Relaxed structures from a DFT study of interstitial H in amorphous Ga2O3

They can include metastable forms and reference structures, such as a clean host or a free molecule. Learned potentials proposed many of the starting structures, and made any amorphous part.

A periodic cell (72 Ga, 1 H and 108 O atoms, charge -1), relaxed in HSE06:
181
Lattice="12.8044 0 0 0 12.8044 0 0 0 12.8044" pbc="T T T"
Ga 0.455 2.982 0.015
O 8.559 9.329 0.091
O 0.122 11.753 0.052
O 10.237 12.145 0.238
O 6.304 1.321 0.3
Ga 8.041 2.023 0.332
Ga 3.019 7.551 0.309
O 11.553 2.102 0.399
O 5.34 11.128 0.479
Ga 1.829 12.635 0.464
O 11.823 8.786 0.664
Ga 11.701 0.292 0.767
O 3.758 2.558 0.816
O 4.49 6.366 0.793
Ga 8.731 11.112 0.791
Ga 12.614 7.162 1.085
Ga 9.988 8.591 1.056
O 4.032 8.895 1.12
Ga 7.365 5.038 1.196
O 2.451 11.004 1.284
O 1.609 7.244 1.41
Ga 5.398 2.31 1.616
O 0.938 3.425 1.782
O 6.949 6.709 1.818
Ga 5.24 7.66 1.94
O 1.953 0.767 2.071
O 8.349 1.902 2.14
O 7.458 11.813 2.055
O 6 4.04 2.164
O 9.034 4.702 2.167
O 9.674 10.163 2.195
Ga 5.944 10.784 2.203
O 11.931 5.849 2.267
Ga 2.458 2.513 2.447
O 12.092 0.27 2.583
O 6.43 9.045 2.598
O 9.6 7.572 2.682
Ga 0.539 4.785 2.916
O 5.612 1.167 3.033
Ga 10.24 5.845 3.031
Ga 7.796 7.815 2.99
Ga 2.945 10.646 2.963
Ga 1.67 7.799 3.191
O 12.774 8.448 3.24
Ga 7.523 0.546 3.261
O 3.306 3.815 3.31
Ga 4.718 4.867 3.31
O 4.595 11.374 3.323
Ga 8.703 3.32 3.414
O 4.645 6.756 3.536
Ga 0.898 0.377 3.662
O 1.628 6.054 3.732
O 2.98 8.95 3.743
O 9.31 12.621 3.795
Ga 10.867 0.74 3.88
Ga 9.442 10.779 3.876
O 10.418 2.534 4.031
O 1.795 11.588 4.104
O 1.818 1.813 4.388
Ga 4.941 0.026 4.513
O 7.648 2.14 4.563
O 0.258 4.038 4.563
O 8.138 4.679 4.691
O 7.432 7.34 4.715
Ga 12.054 9.197 4.681
O 6.724 12.404 4.736
O 10.672 5.324 4.752
O 5.499 4.437 4.984
O 10.882 10.572 5.002
O 12.24 0.343 5.088
Ga 4.107 7.817 5.053
O 8.128 10.141 5.071
Ga 11.439 3.544 5.296
Ga 6.042 2.765 5.441
H 1.427 8.903 5.43
Ga 6.689 5.76 5.521
Ga 1.128 5.917 5.522
O 4.74 1.544 5.628
O 5.333 9.258 5.579
O 0.79 9.599 5.695
O 2.377 7.485 5.848
Ga 7.121 8.75 5.834
Ga 1.542 2.873 5.885
O 10.995 8.236 5.915
Ga 2.14 11.135 5.859
Ga 9.321 5.133 6.108
O 3.888 12.045 6.051
Ga 8.646 2.116 6.16
Ga 7.663 11.697 6.15
O 5.197 6.781 6.298
O 2.142 4.62 6.386
O 8.808 0.365 6.547
O 9.919 3.353 6.507
Ga 11.978 6.799 6.623
O 12.595 2.852 6.694
Ga 12.248 12.463 6.78
Ga 10.451 9.753 6.904
O 2.976 9.851 6.923
O 7.115 2.779 7.018
O 7.809 5.752 7.003
Ga 4.767 10.3 7.026
O 1.221 12.084 7.137
Ga 3.937 0.791 7.231
O 2.552 2.038 7.359
O 10.599 5.802 7.387
O 6.225 11.4 7.37
O 7.687 8.382 7.54
O 8.922 10.887 7.484
Ga 1.917 8.332 7.569
O 11.729 10.903 7.604
O 11.126 0.692 7.848
Ga 4.869 7.261 8.028
O 0.121 7.762 7.97
Ga 2.709 5.166 8.052
Ga 11.928 2.306 8.332
Ga 9.493 12.61 8.26
O 5.366 0.968 8.435
O 4.129 4.068 8.399
O 3.065 6.959 8.353
O 5.04 9.016 8.516
Ga 7.748 6.701 8.642
Ga 6.833 2.057 8.68
O 10.327 9.15 8.716
Ga 1.724 11.319 8.818
Ga 8.448 9.508 8.913
O 3.187 12.428 8.922
Ga 10.37 5.035 9.04
O 7.925 0.566 9.091
Ga 2.243 2.663 9.111
O 1.788 9.469 9.127
Ga 6.45 12.159 9.114
O 5.931 6.269 9.171
O 0.632 1.738 9.289
O 10.758 3.281 9.308
O 1.574 4.416 9.31
O 8.621 5.298 9.523
Ga 11.451 10.626 9.478
Ga 5.353 4.511 9.603
Ga 12.358 7.768 9.747
O 7.036 10.472 9.783
O 6.788 3.392 9.929
O 0.29 11.74 9.919
O 9.942 11.673 9.878
O 8.245 7.963 9.985
O 11.245 6.308 10.074
Ga 5.601 9.381 10.308
O 1.097 7.031 10.447
Ga 3.777 0.311 10.53
O 3.382 2.156 10.535
Ga 2.451 8.511 10.585
Ga 0.196 0.614 10.7
O 12.063 9.373 10.728
O 5.524 12.575 10.702
O 11.233 0.963 10.823
O 3.95 9.863 10.929
Ga 0.856 5.218 11.002
Ga 7.999 4.466 11.117
O 12.43 3.743 11.342
O 4.749 4.683 11.332
Ga 10.794 2.729 11.411
O 3.517 7.192 11.37
Ga 9.606 12.787 11.364
O 6.107 8.206 11.63
O 9.063 1.749 11.682
O 9.816 4.349 11.68
Ga 7.987 7.806 11.817
Ga 10.759 5.904 11.851
Ga 5.261 6.477 11.87
Ga 3.529 3.436 11.996
O 7.178 5.992 11.994
O 3.082 12.234 11.971
O 7.979 12.012 12.101
O 1.115 1.288 12.186
O 1.936 4.257 12.196
O 1.779 9.213 12.209
Ga 0.079 9.93 12.359
Ga 6.243 12.432 12.38
O 12.462 6.064 12.456
O 9.638 7.099 12.653
Ga 3.639 10.445 12.692
O 7.457 3.696 12.759

A periodic cell (72 Ga and 108 O atoms), relaxed in r2SCAN:
180
Lattice="12.8044 0 0 0 12.8044 0 0 0 12.8044" pbc="T T T"
Ga 0.424 2.999 0.034
O 0.124 11.815 0.039
O 8.479 9.366 0.086
Ga 7.993 1.965 0.302
Ga 2.875 7.636 0.309
O 10.238 12.154 0.253
O 6.233 1.263 0.412
O 11.498 2.119 0.428
O 5.309 11.12 0.468
Ga 1.85 12.691 0.522
Ga 11.695 0.307 0.806
O 4.326 6.386 0.805
O 11.749 8.876 0.755
Ga 8.707 11.159 0.813
O 3.682 2.682 1.01
O 4.022 8.943 1.024
Ga 7.256 5.068 1.051
Ga 9.909 8.642 1.062
O 2.421 11.034 1.273
Ga 12.556 7.304 1.398
O 1.521 7.772 1.487
Ga 5.377 2.332 1.661
O 0.85 3.331 1.82
O 6.849 6.733 1.805
O 8.923 4.634 1.887
Ga 5.14 7.704 1.905
O 5.891 4.112 2.025
O 8.48 1.834 2.072
O 7.428 11.881 2.093
O 2.039 0.782 2.165
O 9.647 10.225 2.199
Ga 5.919 10.836 2.189
O 11.571 5.859 2.385
O 12.155 0.253 2.609
Ga 2.394 2.593 2.619
O 6.318 9.099 2.621
O 9.444 7.675 2.709
Ga 0.114 4.685 2.79
Ga 2.941 10.655 2.93
Ga 9.828 5.889 2.955
Ga 7.643 7.871 2.991
O 1.492 5.872 3.078
Ga 8.982 3.28 3.249
Ga 4.78 4.957 3.226
Ga 7.642 0.58 3.292
O 5.704 1.487 3.283
O 4.573 11.504 3.29
Ga 1.679 7.712 3.438
O 12.705 8.254 3.399
O 4.671 6.798 3.538
O 3.259 3.99 3.613
Ga 0.964 0.315 3.706
O 3.037 8.999 3.712
O 9.413 12.669 3.822
Ga 10.975 0.81 3.917
Ga 9.586 10.813 3.9
O 10.673 2.649 3.986
O 1.749 11.467 4.139
O 9.025 4.948 4.354
O 1.893 1.776 4.456
O 7.885 2.288 4.493
O 0.364 4.011 4.482
Ga 4.944 12.74 4.633
Ga 2.064 5.174 4.699
O 7.412 7.286 4.728
O 5.78 4.4 4.775
Ga 12.117 9.116 4.841
O 6.782 12.511 4.786
Ga 4.043 7.982 5.049
O 11.013 10.595 5.044
O 12.332 0.384 5.137
Ga 6.038 2.584 5.138
O 8.237 10.176 5.077
O 2.333 7.015 5.207
Ga 11.613 3.611 5.465
O 5.512 9.276 5.513
O 11.261 5.471 5.631
Ga 6.453 5.891 5.594
O 4.671 1.456 5.681
Ga 7.259 8.762 5.827
Ga 2.081 10.781 5.828
O 10.838 8.259 5.97
O 0.748 9.378 5.976
Ga 1.616 2.624 6.075
O 3.902 11.837 6.147
Ga 8.668 2.09 6.188
Ga 9.372 5.118 6.223
Ga 7.718 11.693 6.172
O 4.987 6.787 6.288
O 2.191 4.415 6.364
O 8.917 0.325 6.534
O 9.935 3.338 6.532
O 3.16 9.354 6.534
O 12.674 2.796 6.796
Ga 12.309 12.432 6.802
O 7.032 2.632 6.878
O 7.672 5.555 6.892
Ga 11.478 6.798 6.883
Ga 10.45 9.807 6.95
Ga 4.827 10.233 6.963
O 1.297 11.941 7.084
Ga 3.909 0.62 7.31
Ga 1.634 8.34 7.331
O 6.29 11.358 7.368
O 2.554 1.88 7.504
O 7.761 8.286 7.528
O 8.944 10.84 7.555
O 11.733 10.918 7.679
O 10.056 6.055 7.795
O 11.199 0.682 7.897
O 0.018 7.415 7.944
Ga 2.441 5.204 8.022
Ga 4.684 7.266 8.034
O 2.836 6.99 8.106
Ga 9.536 12.619 8.29
O 5.339 0.881 8.468
Ga 11.975 2.288 8.459
O 5.024 9.003 8.487
Ga 6.771 2.023 8.592
O 3.823 4.06 8.556
Ga 7.724 6.599 8.568
O 10.411 9.081 8.777
Ga 1.693 11.322 8.833
O 1.734 9.448 8.929
O 7.931 0.563 9.049
Ga 8.478 9.405 8.957
O 3.198 12.356 8.954
O 5.81 6.21 9.062
Ga 6.491 12.112 9.122
Ga 2.307 2.755 9.207
O 1.353 4.451 9.308
Ga 10.21 5.004 9.341
O 0.689 1.776 9.421
O 10.735 3.261 9.362
O 8.388 5.143 9.53
Ga 5.216 4.48 9.605
Ga 11.468 10.657 9.552
Ga 12.175 7.778 9.769
O 7.063 10.411 9.8
O 6.597 3.296 9.889
O 9.938 11.672 9.914
O 8.235 7.844 9.986
O 0.298 11.752 9.95
O 11.198 6.278 10.268
Ga 5.568 9.378 10.288
Ga 3.803 0.319 10.531
O 0.969 7.104 10.467
Ga 2.354 8.546 10.497
O 3.413 2.169 10.642
O 5.537 12.53 10.701
Ga 0.226 0.601 10.792
O 11.254 0.979 10.846
O 12.035 9.393 10.789
O 3.907 9.896 10.84
Ga 0.772 5.293 11.047
Ga 7.848 4.383 11.123
O 3.398 7.224 11.349
Ga 9.623 0 11.381
Ga 10.745 2.741 11.446
O 4.693 4.702 11.368
O 12.321 3.867 11.465
O 9.028 1.763 11.639
O 9.738 4.391 11.629
O 6.052 8.166 11.592
Ga 7.936 7.774 11.833
Ga 5.127 6.501 11.89
O 3.082 12.282 11.988
Ga 3.491 3.465 12.102
Ga 10.775 5.873 12.085
O 7.094 5.956 12.055
O 1.771 9.348 12.105
O 7.968 12.088 12.139
O 1.88 4.275 12.2
O 1.128 1.335 12.259
Ga 0.051 9.952 12.432
Ga 6.208 12.415 12.385
Ga 3.577 10.46 12.629
O 7.296 3.591 12.696
O 12.463 6.138 12.738
O 9.565 7.099 12.736
